Relaxed structures: ZrSi2 on Si(110), with segregated Te

The contact is strained to fit the semiconductor's face, in one or more orientations, and the learned potential PET-MAD chose the terminations. DFT then relaxed each cell, with the semiconductor's middle held.

A periodic cell with two interfaces (Si170Te4Zr36), relaxed in r2SCAN:
210
Lattice="7.6929 0 0 0 10.8794 0 1.9082 4.5145 47.733" pbc="T T T"
Si 1.923 2.72 0
Si 5.77 2.72 0
Si 0 4.08 0
Si 3.846 4.08 0
Si 1.923 8.159 0
Si 5.77 8.159 0
Si 0 9.519 0
Si 3.846 9.519 0
Si 1.923 1.36 1.923
Si 5.77 1.36 1.923
Si 3.846 5.44 1.923
Si 7.693 5.44 1.923
Si 1.923 6.8 1.923
Si 5.77 6.8 1.923
Si 3.846 10.879 1.923
Si 7.693 10.879 1.923
Si 1.923 2.72 3.846
Si 5.77 2.72 3.846
Si 3.846 4.08 3.846
Si 7.693 4.08 3.846
Si 1.923 8.159 3.846
Si 5.77 8.159 3.846
Si 3.846 9.519 3.846
Si 7.693 9.519 3.846
Si 1.923 1.352 5.777
Si 5.766 1.352 5.777
Si 3.845 5.442 5.784
Si 7.691 5.445 5.779
Si 1.921 6.808 5.769
Si 5.768 6.808 5.769
Si 3.844 10.866 5.766
Si 7.691 10.875 5.762
Si 1.92 2.719 7.698
Si 5.767 2.719 7.698
Si 3.843 4.061 7.702
Si 7.69 4.058 7.69
Si 1.911 8.154 7.702
Si 5.775 8.154 7.702
Si 3.843 9.525 7.702
Si 7.69 9.545 7.701
Si 1.911 6.687 9.558
Si 5.772 6.687 9.558
Si 3.842 10.981 9.563
Si 7.688 10.985 9.583
Si 1.925 1.46 9.688
Si 5.758 1.46 9.688
Si 7.688 5.319 9.673
Si 3.842 5.365 9.659
Si 1.94 8.151 11.346
Si 5.741 8.151 11.347
Si 7.687 9.416 11.288
Si 3.841 9.511 11.345
Si 1.983 2.712 11.738
Si 5.7 2.711 11.738
Si 3.841 4.201 11.742
Si 7.687 4.076 11.754
Si 7.686 5.884 13.45
Si 2.024 7.362 13.52
Si 5.656 7.362 13.52
Si 3.84 10.354 13.5
Te 7.687 10.606 13.506
Si 3.84 5.757 13.617
Si 2.569 1.494 13.733
Si 5.114 1.493 13.732
Si 7.686 3.894 14.711
Zr 2.059 9.776 15.517
Zr 5.62 9.776 15.517
Zr 1.938 5.88 15.807
Zr 5.741 5.88 15.807
Zr 1.83 2.414 16.143
Zr 5.848 2.414 16.143
Si 3.839 4.14 16.51
Si 3.84 7.844 16.451
Te 7.686 7.867 16.48
Si 3.839 11.487 16.586
Si 7.685 11.372 16.741
Si 7.686 4.327 17.046
Si 3.839 6.011 18.062
Si 3.839 9.617 18.052
Si 3.839 2.387 18.192
Si 7.685 2.333 18.341
Si 7.685 9.701 18.563
Si 7.685 5.953 18.889
Zr 1.975 4.199 19.046
Zr 5.703 4.199 19.046
Zr 1.942 7.822 18.979
Zr 5.736 7.821 18.979
Zr 1.968 11.428 19.012
Zr 5.711 11.428 19.012
Si 3.839 4.183 21.149
Si 7.685 4.184 21.127
Si 3.839 7.816 21.104
Si 7.685 7.824 21.134
Si 3.839 11.437 21.136
Si 7.685 11.421 21.116
Si 1.936 2.371 21.151
Si 5.743 2.372 21.151
Si 1.943 6.017 21.157
Si 5.736 6.016 21.158
Si 1.936 9.624 21.151
Si 5.743 9.624 21.15
Zr 3.839 2.37 23.286
Zr 7.686 2.368 23.277
Zr 3.839 6.012 23.294
Zr 7.686 6.005 23.263
Zr 3.839 9.617 23.281
Zr 7.686 9.624 23.263
Si 1.914 4.187 24.043
Si 5.765 4.187 24.043
Si 1.912 7.813 24.047
Si 5.766 7.813 24.047
Si 1.913 11.435 24.034
Si 5.765 11.435 24.035
Si 1.913 6 25.607
Si 5.766 6 25.607
Si 1.912 9.627 25.604
Si 5.767 9.627 25.604
Si 1.914 13.247 25.604
Si 5.764 13.247 25.603
Zr 3.839 4.181 26.36
Zr 7.686 4.178 26.375
Zr 3.839 7.827 26.355
Zr 7.686 7.818 26.386
Zr 3.839 11.429 26.362
Zr 7.686 11.435 26.377
Si 1.935 4.18 28.495
Si 5.743 4.181 28.495
Si 3.84 5.996 28.498
Si 7.686 6 28.521
Si 1.944 7.827 28.492
Si 5.734 7.827 28.492
Si 3.839 9.629 28.538
Si 7.686 9.639 28.511
Si 1.935 11.437 28.495
Si 5.742 11.437 28.495
Si 7.686 13.227 28.535
Si 3.84 13.251 28.514
Zr 1.977 6.009 30.604
Zr 5.703 6.01 30.604
Zr 1.97 13.237 30.636
Zr 5.71 13.237 30.636
Zr 1.943 9.631 30.67
Zr 5.737 9.631 30.67
Si 7.686 7.763 30.764
Si 7.686 11.512 31.079
Si 7.686 4.143 31.308
Si 3.84 4.196 31.46
Si 3.84 7.821 31.589
Si 3.84 11.426 31.6
Si 7.686 6.134 32.606
Si 7.686 13.18 32.905
Si 3.84 5.948 33.141
Si 3.839 13.296 33.067
Si 3.839 9.652 33.201
Te 7.686 9.676 33.17
Zr 1.83 4.222 33.51
Zr 5.849 4.222 33.51
Zr 1.937 7.688 33.846
Zr 5.741 7.688 33.846
Zr 2.058 11.585 34.136
Zr 5.62 11.584 34.136
Si 7.685 5.701 34.941
Si 2.564 14.177 35.921
Si 5.108 14.18 35.919
Si 3.838 7.561 36.038
Si 2.021 9.166 36.135
Si 5.654 9.165 36.135
Te 7.683 12.407 36.147
Si 7.685 7.688 36.205
Si 3.838 12.159 36.153
Si 1.978 4.512 37.919
Si 5.694 4.513 37.918
Si 7.682 5.878 37.904
Si 3.836 6.004 37.915
Si 1.936 9.954 38.308
Si 5.736 9.953 38.309
Si 3.836 11.314 38.308
Si 7.682 11.218 38.366
Si 7.681 7.12 39.986
Si 3.834 7.164 40.001
Si 1.919 14.139 39.97
Si 5.751 14.139 39.97
Si 1.905 8.488 40.096
Si 5.764 8.488 40.096
Si 3.835 12.779 40.093
Si 7.681 12.784 40.073
Si 1.91 4.518 41.962
Si 5.757 4.518 41.962
Si 3.833 5.861 41.96
Si 7.68 5.856 41.969
Si 1.902 9.949 41.957
Si 5.764 9.949 41.957
Si 3.833 11.325 41.956
Si 7.679 11.34 41.953
Si 3.831 7.234 43.887
Si 7.678 7.234 43.887
Si 1.908 8.594 43.887
Si 5.755 8.594 43.887
Si 3.831 12.674 43.887
Si 7.678 12.674 43.887
Si 1.908 14.034 43.887
Si 5.755 14.034 43.887
Si 1.908 4.514 45.81
Si 5.755 4.514 45.81
Si 3.831 5.874 45.81
Si 7.678 5.874 45.81
Si 1.908 9.954 45.81
Si 5.755 9.954 45.81
Si 3.831 11.314 45.81
Si 7.678 11.314 45.81

A periodic cell with two interfaces (Si144Te4Zr24), relaxed in r2SCAN:
172
Lattice="7.6929 0 0 0 10.8794 0 -2.9394 -1.8339 39.162" pbc="T T T"
Si 1.923 2.72 0
Si 5.77 2.72 0
Si 0 4.08 0
Si 3.846 4.08 0
Si 1.923 8.159 0
Si 5.77 8.159 0
Si 0 9.519 0
Si 3.846 9.519 0
Si 0 0 1.923
Si 3.846 0 1.923
Si 1.923 1.36 1.923
Si 5.77 1.36 1.923
Si 0 5.44 1.923
Si 3.846 5.44 1.923
Si 1.923 6.8 1.923
Si 5.77 6.8 1.923
Si 1.923 2.72 3.846
Si 5.77 2.72 3.846
Si 0 4.08 3.846
Si 3.846 4.08 3.846
Si 1.923 8.159 3.846
Si 5.77 8.159 3.846
Si 0 9.519 3.846
Si 3.846 9.519 3.846
Si 3.843 0 5.737
Si 5.785 1.335 5.745
Si 0.013 -0.033 5.806
Si 1.917 1.343 5.791
Si 3.822 5.448 5.77
Si 0.014 5.453 5.767
Si 1.917 6.829 5.804
Si 5.767 6.799 5.764
Si 5.777 2.766 7.592
Si 3.801 4.009 7.632
Si 3.838 9.537 7.648
Si 0.036 4.055 7.653
Si 5.775 8.172 7.673
Si 1.892 2.635 7.772
Si 1.931 8.178 7.779
Si -0.001 9.535 7.797
Si 5.858 6.653 9.445
Si 3.795 0.12 9.463
Si 5.706 1.455 9.49
Si 3.943 5.313 9.547
Si 0.097 5.357 9.594
Si 2.03 6.67 9.619
Si -0.145 0.049 9.729
Si 1.844 1.415 9.868
Si 4.235 9.598 11.232
Si 5.468 7.684 11.445
Si 5.937 2.668 11.476
Si 0.117 4.078 11.578
Si 4.001 4.244 11.629
Si 6.495 10 11.726
Si 2.084 2.737 11.948
Te 1.988 6.704 12.344
Te 1.955 10.179 12.463
Si 6.594 1.173 13.316
Si 6.592 4.769 13.488
Si 6.622 8.418 13.492
Zr 4.537 6.524 13.757
Zr 4.584 -0.622 13.918
Zr 4.477 2.942 13.859
Zr 1.457 1.173 14.553
Zr 1.433 4.741 14.576
Zr 1.432 8.383 14.647
Si -0.674 2.933 15.062
Si -0.618 6.542 15.102
Si -0.634 -0.648 15.181
Si 4.13 1.136 15.799
Si 4.179 4.75 15.771
Si 4.157 8.383 15.758
Si 2.656 -0.671 16.19
Si 2.657 2.96 16.17
Si 2.689 6.558 16.159
Si -0.189 1.139 16.889
Si -0.162 4.759 16.892
Si -0.197 8.406 16.896
Zr 5.391 -0.681 17.417
Zr 5.392 2.953 17.388
Zr 5.403 6.563 17.383
Zr 2.317 1.143 18.156
Zr 2.333 4.75 18.163
Zr 2.325 8.382 18.152
Si 0.23 -0.678 18.698
Si 0.221 2.954 18.687
Si 0.228 6.558 18.677
Si 5.047 1.136 19.394
Si 5.055 4.755 19.388
Si 5.053 8.378 19.392
Si 3.567 -0.682 19.758
Si 3.558 2.947 19.769
Si 3.568 6.564 19.762
Si 0.694 1.143 20.469
Si 0.697 4.743 20.479
Si 0.696 8.384 20.454
Zr -1.392 -0.676 20.996
Zr -1.416 2.943 20.994
Zr -1.402 6.566 21.002
Zr 3.221 8.378 21.734
Zr 3.217 1.138 21.767
Zr 3.218 4.746 21.775
Si 1.111 -0.679 22.27
Si 1.083 2.945 22.263
Si 1.117 6.585 22.256
Si 5.957 1.141 22.986
Si 5.922 4.74 23
Si 5.958 8.392 22.963
Si 4.481 -0.682 23.351
Si 4.432 2.929 23.388
Si 4.458 6.567 23.4
Si 1.551 8.418 23.977
Si 1.591 1.112 24.093
Si 1.541 4.721 24.055
Zr -0.513 6.564 24.512
Zr -0.538 -0.647 24.602
Zr -0.514 2.923 24.577
Zr 4.027 8.437 25.234
Zr 4.136 1.12 25.297
Zr 4.078 4.697 25.401
Si 2.019 2.948 25.67
Si 1.992 6.6 25.665
Si 2.02 -0.647 25.838
Te -1.044 8.356 26.696
Te -1.069 4.882 26.813
Si -1.175 0.919 27.211
Si 2.114 8.182 27.43
Si 4.603 2.43 27.528
Si 0.795 2.259 27.579
Si 2.669 0.851 27.68
Si 3.152 5.862 27.71
Si 4.374 7.782 27.929
Si -0.931 -0.405 29.29
Si 1.057 9.106 29.43
Si -1.117 4.846 29.541
Si 0.816 3.533 29.564
Si 4.661 3.49 29.612
Si 2.898 -0.365 29.666
Si 2.747 4.831 29.71
Si 4.811 9.18 29.699
Si -0.981 0.81 31.388
Si -1.021 6.352 31.382
Si 0.911 7.71 31.362
Si 0.875 2.23 31.506
Si 4.802 2.183 31.528
Si 2.827 6.346 31.485
Si 4.765 7.712 31.512
Si 2.826 0.94 31.568
Si -1.008 -0.486 33.368
Si 2.816 -0.495 33.415
Si 0.895 3.623 33.395
Si 4.78 3.618 33.392
Si -1.008 4.999 33.357
Si 2.834 4.97 33.395
Si 0.896 9.016 33.357
Si 4.758 9.05 33.426
Si -1.016 0.886 35.316
Si 2.83 0.886 35.316
Si 0.907 2.246 35.316
Si 4.753 2.246 35.316
Si -1.016 6.326 35.316
Si 2.83 6.326 35.316
Si 0.907 7.685 35.316
Si 4.753 7.685 35.316
Si -1.016 -0.474 37.239
Si 2.83 -0.474 37.239
Si 0.907 3.606 37.239
Si 4.753 3.606 37.239
Si -1.016 4.966 37.239
Si 2.83 4.966 37.239
Si 0.907 9.045 37.239
Si 4.753 9.045 37.239

A periodic cell with two interfaces (Si146Te4Zr24), relaxed in r2SCAN:
174
Lattice="0 5.4397 0 -15.3857 0 0 -0.2797 2.5093 40.2303" pbc="T T T"
Si -13.462 2.72 0
Si -9.616 2.72 0
Si -5.77 2.72 0
Si -1.923 2.72 0
Si -11.539 4.08 0
Si -7.693 4.08 0
Si -3.846 4.08 0
Si 0 4.08 0
Si -13.462 1.36 1.923
Si -9.616 1.36 1.923
Si -5.77 1.36 1.923
Si -1.923 1.36 1.923
Si -15.386 5.44 1.923
Si -11.539 5.44 1.923
Si -7.693 5.44 1.923
Si -3.846 5.44 1.923
Si -13.462 2.72 3.846
Si -9.616 2.72 3.846
Si -5.77 2.72 3.846
Si -1.923 2.72 3.846
Si -15.386 4.08 3.846
Si -11.539 4.08 3.846
Si -7.693 4.08 3.846
Si -3.846 4.08 3.846
Si -13.424 1.352 5.765
Si -9.607 1.372 5.779
Si -5.746 1.362 5.782
Si -1.933 1.364 5.782
Si -11.508 5.438 5.754
Si -3.839 5.424 5.771
Si -15.377 5.465 5.759
Si -7.68 5.461 5.758
Si -15.352 4.019 7.599
Si -7.67 4.071 7.643
Si -9.575 2.733 7.712
Si -5.771 2.725 7.714
Si -1.902 2.719 7.718
Si -13.412 2.754 7.655
Si -11.489 4.122 7.702
Si -3.844 4.09 7.718
Si -13.515 1.392 9.545
Si -15.246 5.267 9.532
Si -11.472 5.671 9.495
Si -3.864 5.654 9.492
Si -1.767 1.29 9.605
Si -7.658 5.301 9.609
Si -9.449 1.389 9.654
Si -5.884 1.396 9.663
Te -11.691 4.228 11.556
Te -3.737 4.233 11.593
Si -14.383 4.369 11.633
Si -14.233 1.886 11.749
Si -1.26 1.735 11.848
Si -8.902 2.22 11.797
Si -6.501 2.175 11.829
Si -7.69 4.32 11.803
Si -1.316 4.807 12.134
Zr -13.013 5.89 13.82
Zr -0.121 3.25 13.92
Zr -10.3 3.338 13.906
Zr -5.296 3.378 13.942
Zr -7.816 6.111 13.899
Zr -2.681 6.003 14.039
Si -12.902 3.195 14.623
Si -10.411 6.061 14.595
Si -5.267 6.092 14.639
Si -2.709 3.297 14.706
Si -7.815 3.366 14.729
Si -0.114 5.963 14.732
Si -11.654 4.653 16.137
Si -14.198 1.922 16.203
Si -9.114 1.924 16.169
Si -3.98 1.948 16.242
Si -1.409 4.647 16.247
Si -6.521 4.699 16.201
Zr -11.658 1.931 17.002
Zr -6.543 1.944 17.017
Zr -1.393 1.938 17.026
Zr -14.203 4.651 17.019
Zr -9.104 4.669 17.001
Zr -3.975 4.664 17.038
Si -15.487 3.283 19.147
Si -10.38 3.304 19.137
Si -7.816 3.32 19.149
Si -5.248 3.308 19.141
Si -12.927 6.017 19.146
Si -7.823 6.023 19.138
Si -5.245 6.032 19.148
Si -2.672 6.011 19.149
Si -12.923 3.3 19.16
Si -2.669 3.295 19.156
Si -15.48 6.02 19.159
Si -10.376 6.027 19.151
Zr -14.202 1.934 21.296
Zr -3.944 1.938 21.26
Zr -9.102 1.952 21.278
Zr -11.648 4.672 21.295
Zr -6.526 4.664 21.271
Zr -1.377 4.658 21.28
Si -1.4 1.902 22.098
Si -6.512 1.953 22.05
Si -14.194 4.677 22.129
Si -9.108 4.679 22.094
Si -3.941 4.652 22.056
Si -11.653 1.95 22.16
Si -15.495 3.234 23.57
Si -5.217 3.302 23.593
Si -7.81 6.076 23.566
Si -10.409 3.406 23.675
Si -2.658 5.946 23.659
Si -12.901 5.982 23.703
Zr -5.246 6.035 24.261
Zr -2.631 3.218 24.356
Zr -13.01 3.266 24.392
Zr -7.808 3.348 24.378
Zr -15.497 5.926 24.402
Zr -10.3 6.149 24.477
Si -6.617 1.788 26.163
Si -0.26 2.275 26.501
Si -14.424 4.369 26.507
Si -1.439 4.424 26.471
Si -6.68 4.864 26.453
Si -9.094 4.706 26.551
Si -8.935 2.222 26.666
Te -11.632 2.361 26.744
Te -4.198 2.361 26.71
Si -13.889 5.204 28.649
Si -2.068 5.194 28.638
Si -6.187 5.304 28.699
Si -0.296 6.73 28.694
Si -9.825 5.197 28.756
Si -11.866 6.36 28.807
Si -4.088 6.377 28.811
Si -8.096 6.763 28.776
Si -11.857 2.465 30.606
Si -4.115 2.498 30.587
Si -9.937 3.836 30.648
Si -13.768 3.858 30.591
Si -6.058 3.87 30.583
Si -2.189 3.863 30.585
Si -0.289 2.519 30.662
Si -7.996 2.572 30.707
Si -13.744 5.215 32.527
Si -9.932 5.236 32.54
Si -6.032 5.226 32.518
Si -2.222 5.228 32.515
Si -7.977 6.559 32.544
Si -4.128 6.609 32.538
Si -0.287 6.564 32.544
Si -11.846 6.595 32.56
Si -11.83 2.517 34.472
Si -7.976 2.501 34.456
Si -4.13 2.515 34.465
Si -0.289 2.5 34.458
Si -13.754 3.865 34.459
Si -9.902 3.867 34.459
Si -6.053 3.871 34.452
Si -2.209 3.872 34.45
Si -13.742 5.229 36.384
Si -9.896 5.229 36.384
Si -6.049 5.229 36.384
Si -2.203 5.229 36.384
Si -11.819 6.589 36.384
Si -7.973 6.589 36.384
Si -4.126 6.589 36.384
Si -0.28 6.589 36.384
Si -11.819 2.509 38.307
Si -7.973 2.509 38.307
Si -4.126 2.509 38.307
Si -0.28 2.509 38.307
Si -13.742 3.869 38.307
Si -9.896 3.869 38.307
Si -6.049 3.869 38.307
Si -2.203 3.869 38.307

A periodic cell with two interfaces (Si154Te4Zr28), relaxed in r2SCAN:
186
Lattice="7.6929 5.4397 0 -7.6929 5.4397 0 -2.2713 0.1644 42.5633" pbc="T T T"
Si -1.923 2.72 0
Si 1.923 2.72 0
Si -3.846 4.08 0
Si 0 4.08 0
Si 3.846 4.08 0
Si -1.923 8.159 0
Si 1.923 8.159 0
Si 0 9.519 0
Si -1.923 1.36 1.923
Si -7.693 5.44 1.923
Si -3.846 5.44 1.923
Si 0 5.44 1.923
Si 3.846 5.44 1.923
Si -5.77 6.8 1.923
Si -1.923 6.8 1.923
Si 1.923 6.8 1.923
Si -1.923 2.72 3.846
Si 1.923 2.72 3.846
Si -3.846 4.08 3.846
Si 0 4.08 3.846
Si 3.846 4.08 3.846
Si -1.923 8.159 3.846
Si 1.923 8.159 3.846
Si 0 9.519 3.846
Si 1.924 6.78 5.74
Si -1.939 1.366 5.762
Si -7.719 5.446 5.758
Si -3.836 5.434 5.794
Si -0.011 5.438 5.788
Si 3.847 5.423 5.798
Si -5.769 6.781 5.752
Si -1.935 6.817 5.811
Si 1.915 8.214 7.583
Si -1.921 2.708 7.69
Si 1.932 2.702 7.661
Si -3.834 4.087 7.747
Si 0.004 4.054 7.708
Si -0.038 9.503 7.66
Si 3.82 4.099 7.774
Si -1.967 8.136 7.797
Si -5.766 6.728 9.541
Si 1.838 6.977 9.509
Si -1.911 1.348 9.603
Si -7.697 5.402 9.576
Si 0.024 5.473 9.608
Si 3.773 5.59 9.66
Si -1.958 6.705 9.737
Si -3.888 5.317 9.796
Si 1.841 2.917 11.178
Si 0.297 9.354 11.365
Si -1.832 2.697 11.503
Si -0.041 4.179 11.607
Si -3.923 3.742 11.681
Si 3.624 4.367 11.664
Si -1.499 7.93 11.721
Zr 1.701 7.179 12.134
Te -5.167 7.193 13.371
Te -8.219 5.383 13.467
Si -5.129 3.699 13.711
Si 2.684 5.274 13.697
Zr -2.8 1.819 13.883
Si -0.621 3.658 13.915
Zr -2.801 5.386 13.908
Si -0.588 7.136 13.859
Zr -2.787 8.927 13.929
Zr 1.663 3.534 15.621
Si -3.634 3.584 15.647
Zr -6.06 5.407 15.615
Si -0.567 5.369 15.644
Si 4.084 5.37 15.642
Zr 1.682 7.185 15.563
Si -0.586 1.833 15.702
Si -3.571 7.151 15.741
Si -0.543 8.912 15.658
Si -8.241 5.376 17.443
Si 2.522 5.368 17.442
Zr -2.754 1.743 17.48
Si -5.163 3.56 17.452
Si -0.542 3.569 17.477
Zr -2.728 5.369 17.517
Si -5.167 7.195 17.465
Si -0.516 7.181 17.485
Zr -2.732 9.002 17.494
Si -0.547 1.741 19.294
Si -3.64 3.558 19.307
Zr 1.658 3.562 19.291
Zr -6.046 5.377 19.276
Si -0.542 5.377 19.317
Si 4.05 5.368 19.291
Si -3.644 7.191 19.313
Zr 1.666 7.178 19.283
Si -0.536 8.997 19.294
Zr -2.744 1.737 21.109
Si -5.165 3.554 21.12
Si -0.542 3.562 21.125
Si -8.235 5.373 21.117
Zr -2.749 5.377 21.125
Si 2.538 5.367 21.127
Si -5.17 7.193 21.125
Si -0.544 7.184 21.126
Zr -2.739 9.001 21.126
Si -0.544 1.747 22.941
Si -3.627 3.554 22.934
Zr -6.029 5.374 22.936
Si 4.056 5.374 22.948
Zr 1.661 3.566 22.972
Si -0.553 5.37 22.955
Si -3.641 7.202 22.956
Zr 1.646 7.17 22.965
Si -0.545 8.998 22.958
Zr -2.735 1.743 24.723
Si -8.224 5.357 24.72
Zr -2.769 5.384 24.75
Si -5.162 3.525 24.762
Si -0.534 3.571 24.785
Si 2.53 5.374 24.82
Si -5.166 7.211 24.795
Si -0.551 7.163 24.818
Zr -2.759 9.009 24.787
Zr -6.006 5.33 26.524
Si -0.555 9.088 26.537
Si -0.561 1.742 26.629
Si -3.644 3.552 26.566
Si -0.587 5.293 26.567
Si 4.067 5.438 26.587
Zr 1.66 3.555 26.716
Si -3.736 7.171 26.696
Zr 1.631 7.189 26.698
Zr -2.733 5.31 28.337
Si -8.372 5.4 28.265
Si -0.603 3.415 28.388
Zr -2.801 9.099 28.379
Zr -2.878 1.808 28.461
Si -5.004 3.556 28.503
Si -5.017 7.329 28.769
Te 2.467 5.348 29.009
Te -0.547 7.183 28.956
Si -6.287 5.473 29.333
Si -0.449 3.025 30.846
Si -4.046 2.779 30.929
Si -2.334 4.417 30.956
Si -4.197 8.281 31.017
Si -2.284 9.708 31.013
Si -6.007 4.102 31.195
Si 1.573 4.179 31.194
Si -0.361 8.394 31.261
Si -0.347 1.542 32.78
Si 5.409 5.627 32.915
Si -4.181 6.918 32.939
Si 3.505 6.978 32.935
Si -6.121 5.605 32.988
Si -2.287 5.567 32.979
Si 1.598 5.623 33.02
Si -0.362 6.901 33.037
Si -0.349 2.85 34.795
Si -4.188 8.334 34.838
Si -2.263 9.696 34.844
Si -4.199 2.882 34.87
Si -6.121 4.247 34.905
Si -2.268 4.217 34.884
Si 1.566 4.219 34.891
Si -0.35 8.329 34.902
Si -0.352 1.527 36.766
Si -6.116 5.616 36.807
Si -2.269 5.592 36.794
Si 1.572 5.598 36.801
Si 5.419 5.602 36.784
Si -4.184 6.967 36.776
Si -0.352 6.955 36.809
Si 3.494 6.96 36.791
Si -4.195 2.884 38.717
Si -0.348 2.884 38.717
Si -6.118 4.244 38.717
Si -2.271 4.244 38.717
Si 1.575 4.244 38.717
Si -4.195 8.324 38.717
Si -0.348 8.324 38.717
Si -2.271 9.684 38.717
Si -0.348 1.524 40.64
Si -6.118 5.604 40.64
Si -2.271 5.604 40.64
Si 1.575 5.604 40.64
Si 5.421 5.604 40.64
Si -4.195 6.964 40.64
Si -0.348 6.964 40.64
Si 3.498 6.964 40.64
